Relaxed structures: P4/nmm Ta2Se(001) on Cmc21 Bi2SiO5(100)

5 cells of Ta2Se(001) on 2 of Bi2SiO5(100), with [2-10] along [01-1]; the film is strained by +2.7% and −0.2% in the plane and −0.5% along its normal. The learned potential PET-MAD placed the film on the substrate, for up to three pairs of terminations. DFT then relaxed up to 6 Å on each side of the interface, with the rest of the substrate held and the rest of the film rigid, and the same atoms of each slab alone.

The interface (24 Bi, 60 O, 20 Se, 12 Si and 40 Ta atoms), relaxed in r2SCAN+rVV10:
156
Lattice="5.3101 5.467 0 -5.3101 5.467 0 0 0 56" pbc="T T F"
O -3.634 4.925 7.035
O 1.677 4.925 7.035
O -0.978 6.012 7.034
O 4.332 6.012 7.034
Bi -0.081 4.471 8.021
Bi -2.734 6.464 8.023
Bi 2.576 6.464 8.023
Bi -0.081 9.938 8.021
O 0.497 0.622 9.459
O -2.156 4.852 9.461
O 3.154 4.851 9.461
O 0.497 6.089 9.459
O -1.17 2.574 10.365
O 1.484 2.9 10.365
O -1.17 8.041 10.365
O 1.484 8.367 10.365
Si 0.269 1.761 10.577
Si -2.386 3.71 10.577
Si 2.924 3.71 10.577
Si 0.269 7.228 10.577
O 0.339 1.185 12.083
O -2.316 4.289 12.081
O 2.995 4.289 12.081
O 0.339 6.652 12.083
Bi 0.021 4.256 13.096
Bi -2.634 6.678 13.096
Bi 2.676 6.678 13.096
Bi 0.021 9.723 13.096
O 1.451 2.681 14.39
O -1.204 2.786 14.39
O -3.86 5.415 14.378
O 1.451 5.415 14.378
O -1.204 5.519 14.378
O 4.106 5.519 14.378
O 1.451 8.148 14.39
O -1.204 8.253 14.39
Bi 0.021 1.523 15.673
Bi -2.634 3.944 15.673
Bi 2.676 3.944 15.673
Bi 0.021 6.99 15.673
O 0.392 3.684 16.779
O -2.263 7.25 16.779
O 3.047 7.25 16.779
O 0.392 9.151 16.779
Si 0.284 4.488 18.168
O -1.133 5.337 18.168
O 4.177 5.337 18.168
O -3.788 5.597 18.168
O 1.522 5.597 18.168
Si -2.372 6.446 18.168
Si 2.939 6.446 18.168
Si 0.284 9.955 18.168
O 0.392 3.684 19.557
O -2.263 7.25 19.557
O 3.047 7.25 19.557
O 0.392 9.151 19.557
Bi 0.021 1.523 20.663
Bi -2.634 3.944 20.663
Bi 2.676 3.944 20.663
Bi 0.021 6.99 20.663
O 1.451 2.681 21.946
O -1.204 2.786 21.946
O 1.451 8.148 21.946
O -1.204 8.253 21.946
O -3.86 5.415 21.957
O 1.451 5.415 21.957
O -1.204 5.519 21.957
O 4.106 5.519 21.957
Bi 0.021 4.256 23.24
Bi -2.634 6.678 23.24
Bi 2.676 6.678 23.24
Bi 0.021 9.723 23.24
O 0.323 1.108 24.213
O 0.319 6.511 24.177
O -2.309 4.465 24.296
O 3.08 4.425 24.52
Si 0.256 1.761 25.681
Si -2.407 3.708 25.716
Si 0.33 7.137 25.662
O 1.591 8.189 25.69
O -1.062 2.741 25.822
O 1.589 2.688 25.908
Si 2.993 3.535 25.852
O -1.084 7.914 25.913
O 0.64 6.003 26.774
O 0.115 0.665 26.855
O -2.442 4.643 27.024
O 3.096 4.304 27.296
Bi 2.948 6.352 28.181
Bi -0.234 4.963 28.398
Bi -4.041 5.385 28.479
O 0.648 8.837 28.518
O -1.383 6.534 29.004
Bi -1.309 8.703 29.181
O 1.536 5.522 29.44
O 4.464 5.556 29.409
Se 2.284 3.904 32.032
Se -0.896 5 31.989
Se -4.074 6.097 32.001
Se 3.359 7.196 31.988
Se 0.18 8.278 32.006
Ta 0.162 2.809 33.204
Ta -3.009 3.906 33.196
Ta 4.414 5.01 33.2
Ta 1.236 6.096 33.19
Ta -1.956 7.176 33.213
Ta 2.296 3.906 34.819
Ta -0.887 4.999 34.808
Ta -4.078 6.089 34.81
Ta 3.354 7.186 34.807
Ta 0.169 8.28 34.81
Ta 0.171 2.811 36.322
Ta -3.015 3.905 36.322
Ta 4.419 4.998 36.322
Ta 1.233 6.092 36.322
Ta -1.953 7.185 36.322
Ta 2.296 3.905 37.935
Ta -0.891 4.998 37.935
Ta -4.077 6.091 37.935
Ta 3.357 7.185 37.935
Ta 0.171 8.278 37.935
Se 0.173 2.81 39.132
Se -3.013 3.904 39.132
Se 4.421 4.997 39.132
Se 1.235 6.09 39.132
Se -1.951 7.184 39.132
Se 2.295 3.904 41.922
Se -0.891 4.998 41.922
Se -4.077 6.091 41.922
Se 3.357 7.184 41.922
Se 0.171 8.278 41.922
Ta 0.171 2.812 43.119
Ta -3.015 3.906 43.119
Ta 4.42 4.999 43.119
Ta 1.233 6.092 43.119
Ta -1.953 7.186 43.119
Ta 2.295 3.906 44.733
Ta -0.891 4.999 44.733
Ta -4.077 6.092 44.733
Ta 3.357 7.186 44.733
Ta 0.171 8.279 44.733
Ta 0.172 2.813 46.24
Ta -3.014 3.906 46.24
Ta 4.421 5 46.24
Ta 1.234 6.093 46.24
Ta -1.952 7.186 46.24
Ta 2.292 3.901 47.831
Ta -0.894 4.994 47.831
Ta -4.08 6.088 47.831
Ta 3.354 7.181 47.831
Ta 0.168 8.274 47.831
Se 0.17 2.812 49.018
Se -3.016 3.906 49.018
Se 4.418 4.999 49.018
Se 1.232 6.093 49.018
Se -1.954 7.186 49.018

The strained slab of P4/nmm Ta2Se(001) alone (20 Se and 40 Ta atoms), relaxed in r2SCAN+rVV10:
60
Lattice="5.3101 5.467 0 -5.3101 5.467 0 0 0 30.24" pbc="T T F"
Se 2.304 3.887 6.596
Se -0.882 4.98 6.596
Se -4.068 6.074 6.596
Se 3.366 7.167 6.596
Se 0.18 8.261 6.597
Ta 0.18 2.794 7.801
Ta -3.006 3.887 7.801
Ta 4.428 4.98 7.801
Ta 1.242 6.074 7.801
Ta -1.944 7.167 7.801
Ta 2.304 3.887 9.405
Ta -0.882 4.98 9.405
Ta -4.068 6.073 9.405
Ta 3.366 7.167 9.405
Ta 0.18 8.26 9.405
Ta 0.18 2.793 10.917
Ta -3.006 3.886 10.917
Ta 4.428 4.98 10.917
Ta 1.242 6.073 10.917
Ta -1.944 7.167 10.917
Ta 2.305 3.886 12.53
Ta -0.881 4.98 12.53
Ta -4.067 6.073 12.53
Ta 3.367 7.166 12.53
Ta 0.181 8.26 12.53
Se 0.182 2.792 13.727
Se -3.004 3.885 13.727
Se 4.43 4.979 13.727
Se 1.244 6.072 13.727
Se -1.942 7.165 13.727
Se 2.305 3.886 16.517
Se -0.882 4.979 16.517
Se -4.068 6.073 16.517
Se 3.367 7.166 16.517
Se 0.18 8.259 16.517
Ta 0.181 2.794 17.714
Ta -3.005 3.887 17.714
Ta 4.429 4.98 17.714
Ta 1.243 6.074 17.714
Ta -1.943 7.167 17.714
Ta 2.305 3.887 19.328
Ta -0.882 4.981 19.328
Ta -4.068 6.074 19.328
Ta 3.367 7.167 19.328
Ta 0.18 8.261 19.328
Ta 0.182 2.794 20.835
Ta -3.004 3.888 20.835
Ta 4.43 4.981 20.835
Ta 1.244 6.074 20.835
Ta -1.942 7.168 20.835
Ta 2.302 3.882 22.426
Ta -0.884 4.976 22.426
Ta -4.071 6.069 22.426
Ta 3.364 7.163 22.426
Ta 0.178 8.256 22.426
Se 0.179 2.794 23.613
Se -3.007 3.887 23.613
Se 4.427 4.981 23.613
Se 1.241 6.074 23.613
Se -1.945 7.168 23.613
